Relaxed structures from a DFT study of a regular Al-O bond near the interface of Al2O3 on As-terminated In0.5Ga0.5As(001)

They can include metastable forms and reference structures, such as a clean host or a free molecule. Learned potentials proposed many of the starting structures, and made any amorphous part.

A reaction's end (Al58As56FGa24H5In24O81), relaxed in r2SCAN:
249
Lattice="11.849 0 0 0 11.7451 0 -0.5169 -0.4714 31.2563" pbc="T T T"
As 0.929 0.737 0.22
As 7.947 2.072 0.246
As 4.136 4.704 0.205
As 8.114 7.736 0.257
As 10.643 4.827 0.401
H 5.243 5.726 0.408
As 0.666 6.494 0.497
As 3.465 9.351 0.638
As 9.596 9.696 0.644
In 11.797 2.749 1.566
In 5.787 8.713 1.561
Ga 2.643 11.465 1.605
Ga 8.517 0 1.75
In 5.715 2.934 1.688
Ga 2.618 5.705 1.904
Ga 8.999 5.933 1.858
In 11.686 8.602 1.887
As 4.098 1.298 3.015
As 10.078 1.38 3.113
As 7.38 4.411 3.113
As 4.177 7.183 3.184
As 7.246 10.168 3.212
As 1.411 4.108 3.3
As 1.387 10.128 3.304
As 10.128 7.278 3.515
Ga 8.681 2.825 4.577
In 5.646 11.657 4.644
Ga 2.839 2.715 4.678
In 5.706 5.709 4.694
Ga 2.798 8.632 4.675
In 11.578 11.612 4.672
In 11.71 5.636 4.779
Ga 8.642 8.744 4.769
As 1.412 1.286 6.129
As 7.313 1.357 6.079
As 4.115 10.144 6.143
As 4.159 4.194 6.166
As 10.012 4.222 6.16
As 1.444 7.179 6.167
As 7.274 7.222 6.163
As 10.027 10.174 6.204
Ga 8.656 -0.094 7.6
In 5.754 2.762 7.649
In 11.663 2.768 7.598
Ga 2.782 5.693 7.599
Ga 8.659 5.744 7.6
In 11.653 8.649 7.617
In 5.703 8.694 7.647
Ga 2.747 11.577 7.625
As 4.129 1.293 9.097
As 10.045 1.324 9.066
As 1.395 4.263 9.064
As 7.314 4.286 9.096
As 4.114 7.167 9.067
As 10.025 7.196 9.082
As 1.391 10.12 9.1
As 7.316 10.178 9.083
In 11.635 -0.141 10.549
Ga 2.763 2.797 10.52
Ga 8.708 2.813 10.515
In 11.607 5.696 10.54
Ga 2.746 8.607 10.537
Ga 8.669 8.7 10.549
In 5.737 -0.141 10.605
In 5.683 5.726 10.576
As 1.365 1.385 11.981
As 7.347 1.404 12.013
As 10.058 4.199 12.042
As 1.345 7.158 12.001
As 7.285 7.218 12.003
As 4.155 10.04 11.982
As 10.05 10.156 12.035
As 4.105 4.227 12.052
Ga 2.771 -0.158 13.283
Ga 8.635 5.697 13.395
Ga 8.739 -0.021 13.47
Ga 2.652 5.654 13.476
In -0.221 8.641 13.494
In -0.18 2.792 13.602
In 5.779 2.837 13.557
In 5.717 8.623 13.586
As 4.107 1.246 14.78
As 1.377 10.27 14.782
As 3.98 7.096 14.927
As 9.942 7.126 14.859
As 7.381 10.263 14.865
As 10.104 1.342 15.132
As 1.373 4.245 15.15
As 7.297 4.418 15.057
Ga 2.803 8.872 16.2
In 5.632 -0.171 16.343
Ga 8.744 8.77 16.282
Ga 2.767 2.513 16.425
Ga 8.684 2.928 16.461
In 11.508 5.793 16.483
In -0.122 -0.223 16.612
In 5.481 5.7 16.592
As 0.687 8.015 17.476
As 6.571 7.96 17.496
H 8.433 0.311 17.724
As 2.1 0.562 17.782
As 7.326 1.348 17.777
As 4.569 3.473 17.761
As 4.649 9.602 17.806
As 10.573 9.479 17.882
As 9.991 4.505 18.248
H 3.615 7.794 18.616
F 3.368 6.875 18.727
H 0.967 7.749 18.938
Al 3.036 3.958 19.455
O 9.624 -0.222 19.742
O 1.433 4.671 19.754
O 6.887 5.906 19.822
Al -0.144 3.765 19.863
Al 6.927 7.854 19.9
O 0.014 1.977 19.97
Al 8.643 5.718 19.972
Al 1.583 1.064 20.083
Al 7.486 1.75 20.209
O 6.951 9.633 20.174
O 4.56 0.359 20.313
O 8.783 7.496 20.397
Al 10.421 1.068 20.503
O 9.151 2.35 20.524
Al 8.36 10.673 20.509
O 2.758 2.489 20.649
O 3.856 5.095 20.641
O 6.116 2.801 20.712
Al 5.669 10.846 20.666
Al 4.515 1.972 20.764
Al 5.488 5.752 20.884
O 7.166 0.173 20.982
Al 2.166 5.857 21.032
O 5.469 7.525 21.087
O 1.158 -0.112 21.285
O 2.663 7.528 21.438
O 11.159 3.887 21.587
O 8.756 4.973 21.603
O 0.407 6.412 21.586
Al 9.868 8.251 21.656
O -0.285 8.905 21.848
O 9.15 9.876 21.876
Al 9.354 3.34 22.018
Al 4.17 8.325 22.03
O 4.761 10.045 22.03
O 10.518 0.752 22.281
O 6.264 5.143 22.413
Al 1.103 7.863 22.396
Al 0.672 10.413 22.377
O 4.429 2.658 22.503
Al 6.194 3.342 22.463
O 1.991 4.779 22.504
O 7.813 2.564 22.646
Al 0.198 5.016 22.621
Al 2.729 3.218 22.737
Al 7.943 5.911 22.923
O 9.31 7.172 22.987
O 1.952 9.41 23.046
Al 9.754 10.861 23.216
Al 11.432 1.855 23.34
O 1.264 2.424 23.307
Al 4.812 10.985 23.594
O 5.91 0.752 23.748
O 10.12 3.011 23.675
O 4.129 7.728 23.732
O 11.428 10.742 23.823
O 8.492 0.032 24.012
Al 7.492 1.489 24.014
O 3.552 0.52 24.122
O 1.254 7.301 24.095
O 7.114 7.078 24.226
O 6.132 3.158 24.313
O -0.391 5.183 24.312
Al 4.651 1.95 24.431
O 8.331 4.864 24.387
O 6.156 10.015 24.378
O 9.079 9.448 24.528
O 3.242 3.309 24.614
Al 8.834 7.727 24.622
Al 2.602 8.572 24.57
Al 5.423 7.193 24.794
Al 9.977 4.304 24.901
O 3.788 9.974 24.859
O -0.018 1.412 25.022
Al 7.738 10.457 24.966
Al 6.701 4.628 25.111
Al 1.545 2.4 25.207
O 5.143 5.487 25.272
Al 0.844 6.073 25.322
Al -0.114 -0.279 25.403
Al 3.037 -0.291 25.676
O 7.916 1.668 25.809
Al 3.628 4.621 25.808
O 2.506 5.908 25.941
O 1.373 10.745 25.939
O 9.591 6.969 25.958
Al 5.341 9.855 26
O 0.999 3.704 26.231
O 2.473 1.31 26.283
O 4.957 1.974 26.26
O 5.354 8.097 26.325
O 2.258 8.442 26.328
O 9.879 3.459 26.448
O 10.332 0.035 26.484
Al 9.547 1.668 26.6
O 7.132 10.266 26.602
Al 6.572 2.326 26.767
O 6.839 4.089 26.757
O 0.321 6.702 26.905
O 4.433 11.118 26.885
Al 10.613 7.543 27.24
O 11.165 9.244 27.266
Al 1.157 9.556 27.345
Al 3.518 2.038 27.537
O 3.531 3.858 27.451
Al 2.168 6.982 27.478
Al 1.122 3.662 27.973
Al 10.641 10.817 27.993
Al 5.228 7.62 28.057
Al 9.711 3.708 28.303
O 3.856 6.528 28.255
Al 7.707 10.019 28.267
O 9.397 1.932 28.372
O 6.915 2.019 28.433
Al 6.775 4.843 28.351
O 6.61 6.578 28.426
O 8.417 8.464 28.378
O 0.482 11.127 28.375
O 1.866 2.134 28.614
O 11.372 4.105 28.681
O 1.703 5.295 28.7
O 1.788 8.442 28.666
O 9.067 11.114 28.727
Al 4.766 11.219 28.652
O 8.483 4.911 28.761
O 10.361 6.757 28.833
O 4.718 9.159 28.789
O 4.468 1.339 28.903
Al 3.636 4.891 28.978
O 6.561 11.171 29.02
Al 8.458 6.857 29.096
Al 8.018 0.807 29.213
O 5.441 4.097 29.221
O 2.989 11.039 29.187
Al 1.565 0.461 29.349
Al -0.066 5.733 29.347
Al 3.072 9.275 29.59
Al 5.684 2.354 29.706
H 9.507 9.431 30.473

A reaction's end (Al58As56FGa24H5In24O81), relaxed in r2SCAN:
249
Lattice="11.849 0 0 0 11.7451 0 -0.5169 -0.4714 31.2563" pbc="T T T"
As 0.937 0.734 0.22
As 7.95 2.076 0.239
As 4.136 4.703 0.2
As 8.122 7.732 0.262
As 10.649 4.822 0.4
H 5.243 5.726 0.4
As 0.67 6.491 0.496
As 3.473 9.346 0.631
As 9.606 9.693 0.643
In 11.807 2.746 1.566
In 5.796 8.713 1.558
Ga 2.653 11.459 1.603
Ga 8.527 -0.001 1.745
In 5.724 2.933 1.685
Ga 2.626 5.702 1.903
Ga 9.009 5.927 1.861
In 11.696 8.599 1.89
As 4.113 1.29 3.014
As 10.09 1.374 3.113
As 7.392 4.404 3.116
As 4.19 7.178 3.183
As 7.262 10.162 3.212
As 1.424 4.101 3.301
As 1.402 10.121 3.306
As 10.143 7.269 3.518
Ga 8.696 2.816 4.58
In 5.665 11.651 4.644
Ga 2.856 2.707 4.678
In 5.72 5.705 4.696
Ga 2.816 8.625 4.678
In 11.593 11.605 4.673
In 11.728 5.629 4.782
Ga 8.659 8.736 4.771
As 1.433 1.274 6.131
As 7.333 1.344 6.085
As 4.139 10.132 6.146
As 4.18 4.182 6.167
As 10.033 4.209 6.163
As 1.467 7.166 6.172
As 7.296 7.209 6.167
As 10.05 10.161 6.208
Ga 8.68 -0.108 7.607
In 11.686 2.755 7.601
Ga 2.806 5.677 7.605
Ga 8.683 5.729 7.605
In 11.678 8.636 7.622
Ga 2.772 11.562 7.627
In 5.775 2.75 7.654
In 5.728 8.681 7.652
As 4.155 1.275 9.103
As 10.075 1.306 9.072
As 1.422 4.241 9.073
As 7.342 4.267 9.104
As 4.146 7.147 9.073
As 10.054 7.177 9.087
As 1.424 10.1 9.106
As 7.345 10.159 9.092
Ga 2.789 2.772 10.532
Ga 8.734 2.79 10.522
In 11.634 5.674 10.547
Ga 2.783 8.585 10.545
In 5.715 5.708 10.586
Ga 8.705 8.681 10.556
In 5.762 11.583 10.611
In 11.668 11.585 10.553
As 1.399 1.351 11.999
As 7.382 1.372 12.021
As 1.38 7.131 12.005
As 7.322 7.199 12.012
As 4.19 10.015 11.998
As 10.094 10.131 12.043
As 4.141 4.199 12.059
As 10.086 4.175 12.05
Ga 2.803 -0.193 13.311
Ga 8.67 5.677 13.407
Ga 8.774 -0.059 13.478
Ga 2.684 5.622 13.477
In -0.17 8.621 13.505
In -0.158 2.758 13.606
In 5.809 2.797 13.563
In 5.779 8.623 13.602
As 4.164 1.192 14.8
As 1.432 10.22 14.826
As 3.994 7.112 14.915
As 9.996 7.102 14.867
As 7.446 10.239 14.909
As 10.132 1.305 15.149
As 1.415 4.198 15.142
As 7.308 4.405 15.056
Ga 8.815 8.729 16.322
Ga 2.861 8.844 16.294
Ga 2.79 2.446 16.419
Ga 8.674 2.888 16.438
In 5.649 11.492 16.396
In 5.404 5.663 16.55
In -0.27 5.769 16.467
In -0.092 11.475 16.632
As 6.663 7.887 17.508
As 0.779 7.951 17.521
H 8.437 0.331 17.77
As 2.12 0.519 17.798
As 7.316 1.354 17.794
As 4.532 3.449 17.777
As 10.652 9.421 17.943
As 4.702 9.531 17.872
As 10.034 4.518 18.23
H 6.714 5.528 18.766
H 1.101 7.641 18.968
F 4.647 6.368 19.135
Al 3.013 3.945 19.504
O 9.663 -0.184 19.725
O 6.959 5.534 19.709
O 1.423 4.685 19.789
Al -0.147 3.785 19.877
Al 6.961 8.024 19.915
O 0.013 2.004 19.959
Al 8.761 5.71 19.976
Al 1.563 1.058 20.076
O 6.985 9.756 20.123
Al 7.462 1.813 20.224
O 4.537 0.364 20.318
O 8.701 7.484 20.419
Al 10.422 1.114 20.506
O 9.141 2.391 20.516
Al 8.383 10.773 20.514
O 2.718 2.457 20.657
O 6.059 2.809 20.701
Al 5.338 5.802 20.661
Al 5.679 10.899 20.676
Al 4.477 1.967 20.797
O 3.769 4.923 20.86
O 7.172 0.24 21.01
Al 2.151 5.807 21.127
O 5.66 7.538 21.137
O 1.109 -0.115 21.264
O 2.722 7.485 21.438
O 11.138 3.903 21.595
O 8.776 5.018 21.612
O 0.402 6.432 21.588
Al 9.845 8.283 21.666
O -0.301 8.909 21.85
O 9.141 9.914 21.861
Al 9.331 3.367 22.024
Al 4.253 8.301 22.009
O 4.797 10.041 22.02
O 10.489 0.797 22.284
O 6.243 5.201 22.276
Al 6.146 3.419 22.425
Al 1.12 7.881 22.378
Al 0.651 10.422 22.373
O 4.395 2.646 22.52
O 7.774 2.613 22.614
O 1.89 4.773 22.602
Al 0.121 5.06 22.642
Al 2.699 3.234 22.746
Al 7.869 5.956 22.887
O 9.275 7.205 22.976
O 1.941 9.422 23.023
Al 9.736 10.886 23.221
O 1.258 2.378 23.32
Al 11.403 1.885 23.356
Al 4.806 10.993 23.591
O 5.897 0.765 23.74
O 10.089 3.048 23.682
O 4.136 7.745 23.719
O 11.414 10.776 23.814
O 8.472 0.064 23.999
Al 7.467 1.526 23.983
O 3.543 0.522 24.115
O 1.255 7.313 24.079
O 7.089 7.115 24.214
O 6.102 3.196 24.279
O 11.399 5.235 24.327
Al 4.635 1.965 24.407
O 8.284 4.902 24.363
O 6.148 10.035 24.383
O 9.062 9.478 24.514
O 3.222 3.321 24.617
Al 8.805 7.751 24.614
Al 2.598 8.584 24.552
Al 5.41 7.209 24.796
Al 9.924 4.351 24.903
O 3.777 9.981 24.851
Al 7.726 10.493 24.967
O -0.077 1.45 25.052
Al 6.677 4.638 25.112
Al 1.525 2.412 25.208
O 5.126 5.505 25.269
Al 0.833 6.088 25.312
Al -0.135 -0.254 25.403
Al 3.024 -0.281 25.666
O 7.902 1.7 25.784
Al 3.61 4.633 25.802
O 2.494 5.926 25.937
O 1.354 10.761 25.924
O 9.559 6.995 25.954
Al 5.332 9.869 26
O 4.947 1.989 26.243
O 0.986 3.726 26.223
O 2.456 1.319 26.275
O 5.342 8.112 26.327
O 2.243 8.458 26.313
O 9.848 3.493 26.441
O 10.297 0.034 26.474
Al 9.542 1.689 26.57
O 7.125 10.284 26.604
Al 6.561 2.333 26.76
O 6.822 4.099 26.754
O 0.307 6.72 26.892
O 4.418 11.13 26.879
Al 10.598 7.553 27.232
O 11.149 9.255 27.262
Al 1.142 9.569 27.331
O 3.517 3.87 27.445
Al 3.508 2.05 27.523
Al 2.155 6.999 27.468
Al 1.108 3.675 27.965
Al 10.623 10.828 27.986
Al 5.216 7.631 28.057
O 9.388 1.941 28.348
Al 9.695 3.719 28.293
Al 6.761 4.853 28.349
O 3.841 6.541 28.252
Al 7.693 10.031 28.271
O 6.905 2.029 28.426
O 6.595 6.588 28.426
O 8.398 8.475 28.384
O 0.466 11.146 28.36
O 1.852 2.146 28.605
Al 4.753 11.231 28.646
O 11.357 4.114 28.674
O 1.688 5.306 28.695
O 1.776 8.459 28.653
O 9.056 11.122 28.734
O 8.469 4.92 28.761
O 10.348 6.765 28.826
O 4.707 9.172 28.784
O 4.456 1.351 28.891
Al 3.622 4.902 28.972
O 6.547 11.184 29.018
Al 8.445 6.866 29.096
Al 8.014 0.82 29.202
O 5.428 4.105 29.215
O 2.976 11.05 29.183
Al 1.553 0.473 29.339
Al -0.08 5.739 29.345
Al 3.06 9.287 29.582
Al 5.673 2.362 29.7
H 9.519 9.42 30.471

A reaction's end (Al58As56FGa24H5In24O81), relaxed in HSE06:
249
Lattice="11.849 0 0 0 11.7451 0 -0.5169 -0.4714 31.2563" pbc="T T T"
As 0.928 0.737 0.221
As 7.956 2.079 0.246
As 4.155 4.715 0.204
As 8.117 7.743 0.27
As 10.653 4.827 0.394
H 5.256 5.744 0.405
As 0.661 6.494 0.492
As 3.457 9.338 0.643
As 9.593 9.691 0.653
In 11.806 2.754 1.562
In 5.787 8.724 1.557
Ga 2.65 11.469 1.6
Ga 8.521 0.004 1.749
In 5.714 2.937 1.681
Ga 2.622 5.716 1.892
Ga 9.004 5.929 1.855
In 11.689 8.603 1.88
As 4.106 1.303 3.012
As 10.087 1.386 3.107
As 7.379 4.409 3.105
As 4.185 7.19 3.175
As 7.244 10.175 3.206
As 1.41 4.119 3.291
As 1.386 10.131 3.294
As 10.136 7.279 3.508
Ga 8.685 2.828 4.574
In 5.649 11.662 4.642
Ga 2.84 2.723 4.673
In 5.71 5.714 4.684
Ga 2.8 8.637 4.669
In 11.583 11.614 4.664
In 11.714 5.642 4.774
Ga 8.645 8.747 4.762
As 1.408 1.293 6.123
As 7.311 1.362 6.076
As 4.119 10.151 6.139
As 4.165 4.204 6.158
As 10.019 4.229 6.156
As 1.441 7.187 6.164
As 7.272 7.226 6.156
As 10.034 10.18 6.197
Ga 8.658 -0.089 7.598
In 5.754 2.771 7.643
In 11.664 2.774 7.595
Ga 2.784 5.701 7.596
Ga 8.662 5.751 7.598
In 5.705 8.699 7.64
In 11.654 8.657 7.612
Ga 2.748 11.585 7.622
As 4.134 1.304 9.094
As 10.05 1.331 9.064
As 1.39 4.27 9.061
As 7.311 4.293 9.093
As 4.119 7.176 9.065
As 10.031 7.205 9.08
As 1.386 10.128 9.098
As 7.313 10.182 9.079
In 11.635 -0.133 10.549
Ga 2.763 2.807 10.521
Ga 8.706 2.819 10.514
In 11.609 5.705 10.538
Ga 2.747 8.617 10.536
Ga 8.671 8.708 10.549
In 5.738 -0.133 10.598
In 5.683 5.734 10.573
As 1.36 1.394 11.982
As 7.342 1.409 12.013
As 10.062 4.21 12.039
As 1.341 7.167 12.002
As 7.279 7.226 12.002
As 4.161 10.052 11.98
As 10.053 10.165 12.037
As 4.11 4.238 12.053
Ga 2.774 -0.146 13.282
Ga 8.631 5.703 13.394
Ga 8.736 -0.015 13.474
Ga 2.652 5.665 13.479
In -0.221 8.649 13.495
In -0.183 2.803 13.6
In 5.777 2.842 13.556
In 5.715 8.634 13.583
As 4.107 1.259 14.788
As 1.378 10.278 14.78
As 3.986 7.111 14.929
As 9.943 7.133 14.858
As 7.367 10.271 14.869
As 10.105 1.354 15.132
As 1.363 4.257 15.15
As 7.291 4.422 15.058
Ga 2.802 8.886 16.204
In 5.623 -0.162 16.35
Ga 8.741 8.78 16.273
Ga 2.759 2.531 16.428
Ga 8.684 2.939 16.469
In 11.503 5.805 16.485
In -0.115 -0.208 16.598
In 5.478 5.706 16.587
As 0.669 8.035 17.461
As 6.563 7.965 17.498
H 8.437 0.315 17.723
As 2.108 0.561 17.777
As 7.327 1.349 17.778
As 4.577 3.477 17.759
As 4.662 9.602 17.807
As 10.571 9.502 17.86
As 10 4.506 18.253
H 3.578 7.781 18.612
F 3.312 6.878 18.72
H 0.942 7.767 18.921
Al 3.044 3.947 19.466
O 9.615 -0.217 19.749
O 1.442 4.656 19.769
O 6.894 5.909 19.834
Al -0.137 3.755 19.874
Al 6.927 7.849 19.905
O 0.014 1.968 19.975
Al 8.649 5.719 19.982
Al 1.58 1.048 20.084
Al 7.488 1.739 20.213
O 6.952 9.627 20.185
O 4.558 0.344 20.323
O 8.789 7.495 20.401
Al 10.419 1.064 20.513
O 9.15 2.347 20.53
Al 8.358 10.671 20.513
O 3.864 5.091 20.646
O 2.767 2.476 20.658
O 6.116 2.784 20.721
Al 5.668 10.835 20.672
Al 4.519 1.954 20.777
Al 5.495 5.747 20.893
O 7.16 0.165 20.981
Al 2.174 5.845 21.045
O 5.471 7.517 21.097
O 1.141 -0.129 21.281
O 2.669 7.518 21.449
O 11.167 3.876 21.597
O 8.764 4.968 21.61
O 0.421 6.394 21.598
Al 9.857 8.25 21.667
O -0.291 8.885 21.857
O 9.155 9.88 21.878
Al 9.358 3.333 22.024
Al 4.172 8.318 22.039
O 4.763 10.038 22.039
O 10.518 0.751 22.288
O 6.271 5.129 22.416
Al 1.106 7.851 22.4
Al 0.658 10.399 22.377
O 4.435 2.646 22.511
Al 6.198 3.329 22.469
O 2.004 4.768 22.512
Al 0.214 4.998 22.632
O 7.816 2.556 22.654
Al 2.737 3.207 22.739
Al 7.945 5.896 22.93
O 9.286 7.173 22.991
O 1.942 9.402 23.046
Al 9.747 10.857 23.227
Al 11.44 1.853 23.336
O 1.269 2.424 23.306
Al 4.811 10.979 23.603
O 10.127 3.005 23.677
O 4.128 7.727 23.741
O 5.912 0.747 23.763
O 11.42 10.734 23.827
O 8.486 0.027 24.024
Al 7.49 1.487 24.024
O 3.559 0.513 24.13
O 1.256 7.295 24.098
O 6.139 3.153 24.319
O -0.383 5.175 24.321
O 7.105 7.046 24.251
Al 4.655 1.942 24.441
O 8.34 4.856 24.392
O 6.146 10.008 24.388
O 9.058 9.442 24.523
O 3.245 3.299 24.616
Al 8.819 7.721 24.629
Al 2.595 8.569 24.57
Al 5.411 7.182 24.806
Al 9.984 4.291 24.903
O 3.781 9.969 24.864
O 0 1.402 25.009
Al 7.726 10.454 24.969
Al 6.698 4.636 25.105
Al 1.554 2.391 25.206
O 5.128 5.476 25.272
Al 0.841 6.081 25.329
Al -0.109 -0.28 25.403
Al 3.039 -0.296 25.681
O 7.916 1.668 25.815
Al 3.614 4.611 25.812
O 2.499 5.903 25.95
O 1.373 10.742 25.943
O 9.594 6.988 25.961
Al 5.336 9.845 26.007
O 1.013 3.687 26.235
O 2.48 1.304 26.285
O 4.958 1.977 26.265
O 5.347 8.089 26.333
O 2.244 8.436 26.323
O 10.348 0.051 26.491
O 9.881 3.453 26.452
Al 9.54 1.669 26.612
O 7.127 10.253 26.604
Al 6.572 2.338 26.762
O 6.837 4.1 26.753
O 0.319 6.703 26.915
O 4.433 11.11 26.887
Al 10.611 7.548 27.246
O 11.164 9.249 27.273
Al 1.154 9.553 27.347
Al 3.518 2.035 27.539
O 3.526 3.854 27.456
Al 2.168 6.984 27.479
Al 1.132 3.656 27.974
Al 10.648 10.824 27.995
Al 5.225 7.616 28.066
Al 9.711 3.71 28.31
O 3.852 6.526 28.26
Al 7.708 10.02 28.267
O 9.393 1.936 28.378
O 6.916 2.022 28.426
Al 6.775 4.845 28.351
O 6.606 6.578 28.438
O 8.412 8.466 28.393
O 0.488 11.121 28.381
O 1.872 2.128 28.617
O -0.473 4.102 28.674
O 1.704 5.287 28.705
O 1.798 8.447 28.661
O 9.068 11.118 28.717
Al 4.769 11.219 28.651
O 8.481 4.913 28.76
O 10.357 6.755 28.832
O 4.723 9.156 28.794
O 4.472 1.337 28.902
Al 3.633 4.888 28.978
O 6.564 11.173 29.018
Al 8.455 6.86 29.103
Al 8.014 0.807 29.208
O 5.443 4.095 29.218
O 2.999 11.039 29.197
Al -0.067 5.73 29.337
Al 1.572 0.457 29.353
Al 3.077 9.276 29.592
Al 5.688 2.353 29.697
H 9.488 9.434 30.479

A reaction's end (Al58As56FGa24H5In24O81), relaxed in HSE06:
249
Lattice="11.849 0 0 0 11.7451 0 -0.5169 -0.4714 31.2563" pbc="T T T"
As 0.933 0.737 0.222
As 7.955 2.083 0.242
As 4.149 4.713 0.199
As 8.121 7.741 0.275
As 10.653 4.821 0.393
H 5.25 5.742 0.4
As 0.658 6.49 0.49
As 3.462 9.335 0.637
As 9.6 9.688 0.653
In 11.809 2.75 1.565
In 5.792 8.722 1.555
Ga 2.656 11.464 1.599
Ga 8.527 0.002 1.746
In 5.718 2.935 1.679
Ga 2.624 5.711 1.891
Ga 9.009 5.922 1.857
In 11.694 8.598 1.883
As 4.117 1.294 3.012
As 10.094 1.378 3.109
As 7.386 4.401 3.109
As 4.193 7.184 3.174
As 7.255 10.167 3.207
As 1.418 4.112 3.293
As 1.396 10.123 3.296
As 10.145 7.269 3.511
Ga 8.695 2.818 4.578
In 5.663 11.654 4.644
Ga 2.851 2.713 4.673
In 5.718 5.709 4.686
Ga 2.812 8.628 4.672
In 11.593 11.605 4.666
In 11.726 5.634 4.779
Ga 8.657 8.738 4.766
As 1.424 1.278 6.126
As 7.327 1.348 6.084
As 4.138 10.137 6.143
As 4.181 4.19 6.161
As 10.035 4.214 6.16
As 1.46 7.171 6.17
As 7.289 7.211 6.161
As 10.051 10.165 6.203
Ga 8.678 -0.105 7.605
In 5.771 2.757 7.649
In 11.683 2.759 7.599
Ga 2.803 5.683 7.604
Ga 8.681 5.734 7.603
In 11.675 8.642 7.619
In 5.725 8.684 7.646
Ga 2.768 11.569 7.626
As 4.156 1.284 9.101
As 10.076 1.311 9.072
As 1.414 4.246 9.071
As 7.334 4.272 9.102
As 4.147 7.155 9.072
As 10.056 7.184 9.086
As 1.415 10.106 9.105
As 7.338 10.162 9.089
Ga 2.786 2.78 10.534
Ga 8.73 2.795 10.522
In 11.633 5.682 10.545
Ga 2.779 8.594 10.545
In 5.76 -0.157 10.605
In 11.665 -0.154 10.555
In 5.712 5.714 10.584
Ga 8.703 8.687 10.557
As 1.392 1.358 12.001
As 7.374 1.374 12.021
As 10.088 4.183 12.048
As 1.374 7.139 12.007
As 7.314 7.205 12.012
As 4.192 10.026 11.997
As 10.094 10.137 12.046
As 4.143 4.208 12.061
Ga 2.804 -0.182 13.314
Ga 8.667 5.683 13.405
Ga 8.77 -0.053 13.483
Ga 2.683 5.632 13.482
In -0.172 8.629 13.508
In -0.161 2.768 13.606
In 5.805 2.8 13.561
In 5.776 8.631 13.599
As 4.162 1.206 14.81
As 1.431 10.226 14.827
As 3.999 7.125 14.919
As 9.994 7.11 14.868
As 7.432 10.245 14.912
As 10.134 1.314 15.15
As 1.404 4.21 15.145
As 7.305 4.406 15.054
Ga 8.81 8.737 16.319
Ga 2.859 8.855 16.302
In 5.644 -0.241 16.399
Ga 2.782 2.464 16.427
Ga 8.675 2.897 16.445
In 5.409 5.665 16.536
In 11.571 5.781 16.471
In -0.086 11.487 16.622
As 6.649 7.897 17.511
As 0.76 7.969 17.51
H 8.437 0.337 17.77
As 2.125 0.518 17.797
As 7.314 1.358 17.796
As 4.541 3.458 17.78
As 10.65 9.441 17.926
As 4.714 9.538 17.872
As 10.04 4.518 18.238
H 6.712 5.587 18.784
H 1.08 7.657 18.955
F 4.645 6.371 19.161
Al 3.019 3.942 19.519
O 9.65 -0.177 19.734
O 6.962 5.572 19.723
O 1.429 4.679 19.804
Al -0.141 3.78 19.89
Al 6.954 8.015 19.925
O 0.012 1.999 19.968
Al 8.765 5.717 19.988
Al 1.559 1.048 20.081
O 6.983 9.748 20.14
Al 7.463 1.805 20.229
O 4.535 0.357 20.328
O 8.708 7.49 20.426
Al 10.418 1.113 20.516
O 9.139 2.391 20.524
Al 8.378 10.771 20.519
O 2.724 2.449 20.665
O 6.06 2.8 20.709
Al 5.335 5.805 20.679
Al 5.674 10.891 20.681
Al 4.481 1.958 20.807
O 3.772 4.918 20.878
O 7.164 0.233 21.009
Al 2.154 5.801 21.143
O 5.656 7.537 21.158
O 1.092 -0.126 21.263
O 2.721 7.481 21.451
O 11.142 3.898 21.606
O 8.78 5.017 21.619
O 0.409 6.421 21.602
Al 9.832 8.287 21.681
O -0.31 8.895 21.861
O 9.144 9.922 21.866
Al 9.332 3.364 22.031
Al 4.247 8.302 22.023
O 4.791 10.041 22.031
O 10.488 0.799 22.292
O 6.247 5.192 22.285
Al 6.149 3.411 22.431
Al 1.117 7.873 22.386
Al 0.635 10.413 22.374
O 4.4 2.64 22.527
O 7.775 2.608 22.624
O 1.897 4.769 22.615
Al 2.707 3.231 22.746
Al 0.131 5.049 22.655
Al 7.869 5.945 22.898
O 9.25 7.21 22.983
O 1.928 9.418 23.026
Al 9.727 10.889 23.233
O 1.265 2.383 23.317
Al 11.412 1.887 23.352
Al 4.801 10.992 23.601
O 10.096 3.046 23.684
O 4.129 7.749 23.73
O 5.896 0.764 23.756
O 11.404 10.772 23.82
O 8.464 0.064 24.012
Al 7.462 1.529 23.995
O 3.547 0.52 24.125
O 1.252 7.312 24.086
O 7.077 7.088 24.24
O 6.107 3.194 24.287
O 11.402 5.232 24.339
Al 4.635 1.963 24.417
O 8.29 4.896 24.371
O 6.134 10.032 24.393
O 9.039 9.476 24.511
O 3.224 3.317 24.619
Al 8.789 7.75 24.623
Al 2.588 8.586 24.555
Al 5.395 7.203 24.808
Al 9.928 4.339 24.905
O 3.768 9.982 24.858
O -0.056 1.445 25.038
Al 7.711 10.493 24.969
Al 6.672 4.649 25.108
Al 1.535 2.408 25.204
O 5.11 5.498 25.271
Al 0.827 6.1 25.322
Al -0.131 -0.249 25.404
Al 3.024 -0.281 25.673
O 7.898 1.703 25.792
Al 3.594 4.629 25.807
O 2.485 5.926 25.947
O 1.352 10.764 25.931
O 9.56 7.018 25.96
Al 5.323 9.864 26.007
O 4.944 1.997 26.249
O 0.999 3.716 26.225
O 2.461 1.318 26.278
O 5.332 8.108 26.335
O 2.227 8.458 26.311
O 9.848 3.489 26.447
O 10.313 0.057 26.482
Al 9.529 1.695 26.587
O 7.116 10.277 26.605
Al 6.556 2.35 26.758
O 6.817 4.113 26.752
O 0.303 6.725 26.906
O 4.415 11.127 26.882
Al 10.593 7.564 27.24
O 11.146 9.265 27.27
Al 1.136 9.572 27.335
Al 3.505 2.051 27.527
O 3.511 3.871 27.451
Al 2.153 7.007 27.471
Al 1.116 3.674 27.965
Al 10.628 10.841 27.988
Al 5.21 7.632 28.066
Al 9.693 3.725 28.302
Al 6.758 4.859 28.35
O 3.835 6.544 28.259
Al 7.691 10.036 28.269
O 9.38 1.95 28.358
O 6.902 2.035 28.421
O 6.589 6.592 28.438
O 8.391 8.482 28.399
O 0.469 11.144 28.368
O 1.855 2.144 28.608
Al 4.754 11.235 28.646
O 11.359 4.116 28.665
O 1.687 5.302 28.701
O 1.783 8.468 28.651
O 9.054 11.13 28.723
O 8.464 4.927 28.76
O 10.342 6.768 28.827
O 4.709 9.175 28.79
O 4.457 1.353 28.892
Al 3.615 4.904 28.973
O 6.547 11.19 29.016
Al 8.44 6.872 29.103
Al 8.005 0.823 29.2
O 5.428 4.107 29.214
O 2.984 11.055 29.194
Al 1.557 0.474 29.344
Al -0.083 5.742 29.333
Al 3.063 9.292 29.586
Al 5.673 2.366 29.693
H 9.498 9.426 30.479
